Relaxed surfaces of BaMgPt (P4/nmm)

Miller indices refer to the conventional cell with roughly a = 4.5 Å, c = 8.4 Å. A slab's termination, or an adsorbate's site, needn't be the most stable one. Unless it was free, the lattice is the bulk crystal's, which may come from another functional.

A (001) slab (2 Ba, 2 Mg and 2 Pt atoms), relaxed in RPBE:
6
Lattice="4.4933 0 0 0 4.4933 0 0 0 21.5236" pbc="T T F"
Ba 3.37 3.37 7.84
Pt 1.123 1.123 9.159
Mg 3.37 1.123 10.762
Mg 1.123 3.37 10.762
Pt 3.37 3.37 12.365
Ba 1.123 1.123 13.683

A (001) slab with H added as an adsorbate (4 Ba, 1 H, 4 Mg and 4 Pt atoms), relaxed in RPBE with the first 8 atoms held:
13
Lattice="4.4933 4.4933 0 -4.4933 4.4933 0 0 0 21.5236" pbc="T T F"
Ba -1.123 3.37 6.59
Ba 3.37 3.37 6.59
Pt 1.123 1.123 7.909
Pt 1.123 5.617 7.909
Mg -1.123 1.123 9.512
Mg -3.37 3.37 9.512
Mg 1.123 3.37 9.512
Mg -1.123 5.617 9.512
Pt -1.126 3.37 11.148
Pt -1.124 7.862 11.115
Ba -3.371 5.614 12.435
Ba 1.122 5.617 12.435
H -1.166 3.356 12.853
